Relaxed structures: P6322 BaAl2O4(0001) on P63/mmc WSe2(0001)

3 cells of BaAl2O4(0001) on 7 of WSe2(0001), with [1-100] along [5-4-10]; the film is strained by −2.8% and −2.8% in the plane and +1.5% along its normal. The learned potential PET-MAD placed the film on the substrate, for up to three pairs of terminations. DFT then relaxed up to 6 Å on each side of the interface, with the rest of the substrate held and the rest of the film rigid, and the same atoms of each slab alone.

The strained slab of P6322 BaAl2O4(0001) alone (30 Al, 15 Ba and 60 O atoms), relaxed in r2SCAN+rVV10:
105
Lattice="-1.6497 8.5719 0 -6.5986 -5.7146 0 0 0 33.6" pbc="T T F"
Al -5.496 0.036 6.551
Al -0.547 0.989 6.551
Al -3.847 4.799 6.551
O -6.571 -3.171 6.782
O -4.44 -1.238 6.795
O -7.131 -0.242 6.774
O -2.182 0.71 6.772
O -4.921 1.591 6.78
O -7.74 2.571 6.796
O -2.791 3.524 6.797
O -5.482 4.52 6.773
O -3.272 6.354 6.78
Al -4.946 -2.824 7.234
Al -3.297 1.938 7.234
Al -1.647 6.7 7.234
O -4.943 -2.833 8.997
Ba -2.745 -0.921 9.008
O -3.294 1.927 8.997
Ba -6.044 2.889 9.007
Ba -1.095 3.841 9.007
O -1.645 6.691 8.997
Al -4.944 -2.83 10.747
Al -3.294 1.932 10.747
Al -1.644 6.694 10.747
O -5.525 -4.382 11.249
O -3.309 -2.557 11.25
O -3.875 0.38 11.249
O -6.608 1.252 11.25
O -1.659 2.205 11.25
O -2.226 5.142 11.249
O -5.997 -1.551 11.251
O -1.048 -0.599 11.251
O -4.348 3.211 11.251
Al -5.493 0.027 11.751
Al -0.544 0.98 11.751
Al -3.844 4.789 11.751
Ba -2.744 -0.925 13.499
O -5.493 0.027 13.499
O -0.544 0.98 13.499
Ba -6.043 2.885 13.499
Ba -1.094 3.837 13.499
O -3.843 4.789 13.499
Al -5.493 0.027 15.248
Al -0.544 0.98 15.248
Al -3.843 4.79 15.248
O -6.562 -3.183 15.748
O -4.44 -1.252 15.748
O -7.127 -0.246 15.748
O -2.179 0.707 15.748
O -4.912 1.579 15.748
O -7.739 2.557 15.748
O -2.79 3.51 15.748
O -5.478 4.517 15.748
O -3.263 6.341 15.748
Al -4.943 -2.83 16.249
Al -3.294 1.932 16.249
Al -1.644 6.694 16.249
O -4.944 -2.829 17.997
Ba -2.744 -0.925 17.997
O -3.294 1.933 17.997
Ba -6.043 2.884 17.997
Ba -1.094 3.837 17.997
O -1.645 6.695 17.997
Al -4.944 -2.83 19.746
Al -3.294 1.932 19.746
Al -1.644 6.694 19.746
O -5.525 -4.382 20.245
O -3.309 -2.557 20.245
O -5.997 -1.551 20.247
O -1.048 -0.599 20.247
O -3.875 0.38 20.245
O -6.608 1.252 20.245
O -1.659 2.205 20.245
O -4.348 3.211 20.247
O -2.226 5.142 20.245
Al -5.493 0.027 20.746
Al -0.544 0.98 20.746
Al -3.844 4.789 20.746
Ba -2.744 -0.926 22.497
O -5.49 0.028 22.495
O -0.542 0.981 22.495
Ba -6.043 2.884 22.497
Ba -1.094 3.837 22.497
O -3.841 4.79 22.495
Al -5.493 0.026 24.243
Al -0.544 0.978 24.243
Al -3.843 4.788 24.243
O -6.561 -3.179 24.744
O -4.436 -1.258 24.741
O -7.135 -0.248 24.74
O -2.186 0.705 24.74
O -4.912 1.584 24.744
O -7.735 2.551 24.741
O -2.786 3.504 24.741
O -5.485 4.514 24.74
O -3.262 6.346 24.744
Al -4.944 -2.832 25.328
Al -3.294 1.93 25.328
Al -1.644 6.692 25.328
Ba -2.742 -0.926 26.847
Ba -6.041 2.883 26.847
Ba -1.092 3.836 26.847
O -4.943 -2.832 27.064
O -3.293 1.93 27.064
O -1.644 6.692 27.064

The interface (30 Al, 15 Ba, 60 O, 56 Se and 28 W atoms), relaxed in r2SCAN+rVV10:
189
Lattice="-1.6497 8.5719 0 -6.5986 -5.7146 0 0 0 60.48" pbc="T T F"
Se -6.592 -1.912 6.846
Se -3.293 -1.912 6.846
Se -4.942 0.946 6.846
Se -1.643 0.946 6.846
Se -6.592 3.803 6.846
Se -3.293 3.803 6.846
Se -1.643 6.66 6.846
W -6.595 -3.817 8.51
W -4.945 -0.959 8.51
W -1.646 -0.959 8.51
W -6.595 1.898 8.51
W -3.296 1.898 8.51
W -4.945 4.755 8.51
W -1.646 4.755 8.51
Se -6.595 -1.912 10.17
Se -3.296 -1.912 10.17
Se -4.945 0.945 10.17
Se -1.646 0.945 10.17
Se -6.595 3.803 10.17
Se -3.296 3.803 10.17
Se -1.646 6.66 10.17
Se -6.599 -3.81 13.486
Se -4.949 -0.952 13.486
Se -1.65 -0.952 13.486
Se -6.599 1.905 13.486
Se -3.299 1.905 13.486
Se -4.949 4.762 13.486
Se -1.65 4.762 13.486
W -6.599 -1.905 15.153
W -3.299 -1.905 15.153
W -4.949 0.952 15.153
W -1.65 0.952 15.153
W -6.599 3.81 15.153
W -3.299 3.81 15.153
W -1.65 6.667 15.153
Se -6.599 -3.81 16.819
Se -4.949 -0.952 16.819
Se -1.65 -0.952 16.819
Se -6.599 1.905 16.819
Se -3.299 1.905 16.819
Se -4.949 4.762 16.819
Se -1.65 4.762 16.819
Se -6.599 -1.905 20.028
Se -3.299 -1.905 20.028
Se -4.949 0.952 20.028
Se -1.65 0.952 20.028
Se -6.599 3.81 20.028
Se -3.299 3.81 20.028
Se -1.65 6.667 20.028
W -6.599 -3.81 21.694
W -4.949 -0.952 21.694
W -1.65 -0.952 21.694
W -6.599 1.905 21.694
W -3.299 1.905 21.694
W -4.949 4.762 21.694
W -1.65 4.762 21.694
Se -6.599 -1.905 23.36
Se -3.299 -1.905 23.36
Se -4.949 0.952 23.36
Se -1.65 0.952 23.36
Se -6.599 3.81 23.36
Se -3.299 3.81 23.36
Se -1.65 6.667 23.36
Se -6.576 -3.809 26.634
Se -4.927 -0.954 26.622
Se -1.626 -0.949 26.631
Se -6.574 1.902 26.637
Se -3.274 1.906 26.637
Se -4.921 4.757 26.63
Se -1.629 4.756 26.636
W -6.568 -1.903 28.299
W -3.281 -1.908 28.288
W -4.916 0.94 28.297
W -1.628 0.954 28.304
W -6.571 3.817 28.297
W -3.279 3.806 28.309
W -1.632 6.659 28.296
Se -6.578 1.9 29.938
Se -6.57 -3.81 29.965
Se -4.92 -0.957 29.972
Se -1.628 -0.952 29.955
Se -3.277 1.903 29.98
Se -4.925 4.765 29.974
Se -1.626 4.76 29.971
O -5.415 -0.731 33.089
O -0.485 0.171 33.068
O -3.731 4.002 33.089
Ba -2.671 -1.728 33.298
Ba -5.952 2.078 33.332
Ba -1.047 3.041 33.292
Al -5.424 -0.771 34.829
Al -0.476 0.18 34.809
Al -3.762 3.998 34.829
O -6.498 -3.984 35.388
O -4.367 -2.048 35.392
O -7.06 -1.054 35.388
O -2.107 -0.101 35.388
O -4.855 0.773 35.432
O -7.664 1.77 35.395
O -2.716 2.715 35.402
O -5.396 3.714 35.395
O -3.201 5.549 35.415
Al -4.873 -3.632 35.892
Al -3.22 1.13 35.901
Al -1.569 5.899 35.897
O -4.87 -3.631 37.644
Ba -2.668 -1.724 37.648
O -3.204 1.132 37.649
Ba -1.017 3.037 37.649
O -1.558 5.897 37.647
Ba -5.967 2.087 37.656
Al -4.864 -3.63 39.397
Al -3.214 1.133 39.397
Al -1.565 5.895 39.397
O -5.918 -2.351 39.898
O -3.795 -0.42 39.896
O -6.528 0.453 39.896
O -1.579 1.405 39.896
O -4.268 2.411 39.898
O -7.095 3.39 39.896
O -2.146 4.343 39.896
O -4.879 5.215 39.896
O -2.618 7.174 39.898
Al -5.414 -0.772 40.397
Al -0.465 0.18 40.397
Al -3.764 3.99 40.397
Ba -2.664 -1.725 42.146
O -5.413 -0.772 42.146
O -0.464 0.18 42.146
Ba -5.963 2.085 42.146
Ba -1.014 3.037 42.146
O -3.763 3.99 42.146
Al -5.413 -0.772 43.894
Al -0.464 0.181 43.894
Al -3.763 3.99 43.894
O -6.482 -3.982 44.395
O -4.36 -2.052 44.394
O -7.048 -1.045 44.395
O -2.099 -0.093 44.395
O -4.833 0.78 44.395
O -7.66 1.758 44.394
O -2.711 2.71 44.394
O -5.398 3.717 44.395
O -3.183 5.542 44.395
Al -4.864 -3.63 44.895
Al -3.214 1.132 44.895
Al -1.564 5.894 44.895
O -4.864 -3.629 46.644
Ba -2.664 -1.725 46.643
O -3.214 1.134 46.644
Ba -5.963 2.085 46.643
Ba -1.014 3.037 46.643
O -1.565 5.896 46.644
Al -4.864 -3.63 48.392
Al -3.214 1.133 48.392
Al -1.565 5.895 48.392
O -5.918 -2.351 48.893
O -3.795 -0.42 48.891
O -6.528 0.453 48.892
O -1.579 1.405 48.892
O -4.268 2.411 48.893
O -7.095 3.39 48.891
O -2.146 4.343 48.891
O -4.879 5.215 48.892
O -2.618 7.174 48.893
Al -5.414 -0.772 49.393
Al -0.465 0.18 49.393
Al -3.764 3.99 49.393
Ba -2.664 -1.724 51.142
O -5.411 -0.772 51.141
O -0.462 0.18 51.141
Ba -5.963 2.085 51.142
Ba -1.014 3.038 51.142
O -3.761 3.99 51.141
Al -5.414 -0.773 52.902
Al -0.465 0.18 52.902
Al -3.764 3.989 52.902
O -6.484 -3.979 53.357
O -4.358 -2.054 53.357
O -7.052 -1.048 53.352
O -2.103 -0.095 53.352
O -4.834 0.783 53.357
O -7.657 1.756 53.357
O -2.708 2.708 53.357
O -5.402 3.715 53.352
O -3.185 5.545 53.357
Al -4.865 -3.63 53.605
Al -3.215 1.132 53.605
Al -1.565 5.894 53.605

The strained slab of P6322 BaAl2O4(0001) alone (30 Al, 15 Ba and 60 O atoms), relaxed in r2SCAN+rVV10:
105
Lattice="-1.6497 8.5719 0 -6.5986 -5.7146 0 0 0 33.6" pbc="T T F"
O -5.41 -0.77 6.541
O -0.461 0.182 6.541
O -3.76 3.992 6.541
Ba -2.66 -1.725 6.764
Ba -5.959 2.085 6.764
Ba -1.01 3.038 6.764
Al -5.41 -0.771 8.278
Al -0.46 0.181 8.278
Al -3.76 3.991 8.278
O -6.486 -3.98 8.855
O -4.35 -2.044 8.855
O -7.041 -1.052 8.856
O -2.092 -0.099 8.856
O -4.837 0.783 8.855
O -7.65 1.766 8.855
O -2.701 2.718 8.855
O -5.391 3.71 8.856
O -3.187 5.545 8.855
Al -4.86 -3.628 9.354
Al -3.21 1.134 9.354
Al -1.56 5.896 9.354
O -4.86 -3.628 11.104
Ba -2.66 -1.723 11.111
O -3.21 1.134 11.104
Ba -5.96 2.087 11.111
Ba -1.011 3.039 11.111
O -1.561 5.897 11.104
Al -4.86 -3.628 12.854
Al -3.211 1.134 12.854
Al -1.561 5.896 12.854
O -5.914 -2.349 13.356
O -3.792 -0.418 13.354
O -6.525 0.454 13.354
O -1.576 1.407 13.354
O -4.264 2.413 13.356
O -7.091 3.392 13.354
O -2.142 4.344 13.354
O -4.875 5.217 13.354
O -2.615 7.175 13.356
Al -5.41 -0.771 13.855
Al -0.461 0.182 13.855
Al -3.76 3.991 13.855
Ba -2.66 -1.723 15.604
O -5.409 -0.771 15.604
O -0.46 0.182 15.604
Ba -5.96 2.086 15.604
Ba -1.011 3.039 15.604
O -3.76 3.991 15.604
Al -5.41 -0.771 17.352
Al -0.461 0.182 17.352
Al -3.76 3.992 17.352
O -6.479 -3.981 17.853
O -4.357 -2.05 17.852
O -7.044 -1.044 17.852
O -2.095 -0.091 17.852
O -4.829 0.781 17.853
O -7.656 1.759 17.852
O -2.707 2.712 17.852
O -5.394 3.719 17.852
O -3.179 5.543 17.853
Al -4.86 -3.628 18.353
Al -3.21 1.134 18.353
Al -1.561 5.896 18.353
O -4.861 -3.627 20.101
Ba -2.66 -1.724 20.101
O -3.211 1.135 20.101
Ba -5.959 2.086 20.101
Ba -1.011 3.039 20.101
O -1.561 5.897 20.101
Al -4.86 -3.628 21.85
Al -3.211 1.134 21.85
Al -1.561 5.896 21.85
O -3.792 -0.418 22.349
O -6.525 0.454 22.35
O -1.576 1.407 22.35
O -7.091 3.392 22.349
O -2.142 4.344 22.349
O -4.875 5.217 22.35
O -5.914 -2.349 22.351
O -4.264 2.413 22.351
O -2.615 7.175 22.351
Al -5.41 -0.771 22.851
Al -0.461 0.182 22.851
Al -3.76 3.991 22.851
Ba -2.66 -1.723 24.6
O -5.407 -0.771 24.599
O -0.458 0.182 24.599
Ba -5.959 2.087 24.6
Ba -1.01 3.039 24.6
O -3.757 3.991 24.599
Al -5.41 -0.771 26.36
Al -0.461 0.181 26.36
Al -3.76 3.991 26.36
O -6.48 -3.978 26.815
O -4.354 -2.053 26.815
O -7.048 -1.046 26.811
O -2.099 -0.094 26.811
O -4.831 0.784 26.815
O -7.653 1.757 26.815
O -2.704 2.71 26.815
O -5.399 3.716 26.811
O -3.181 5.547 26.815
Al -4.861 -3.629 27.063
Al -3.211 1.133 27.063
Al -1.562 5.895 27.063
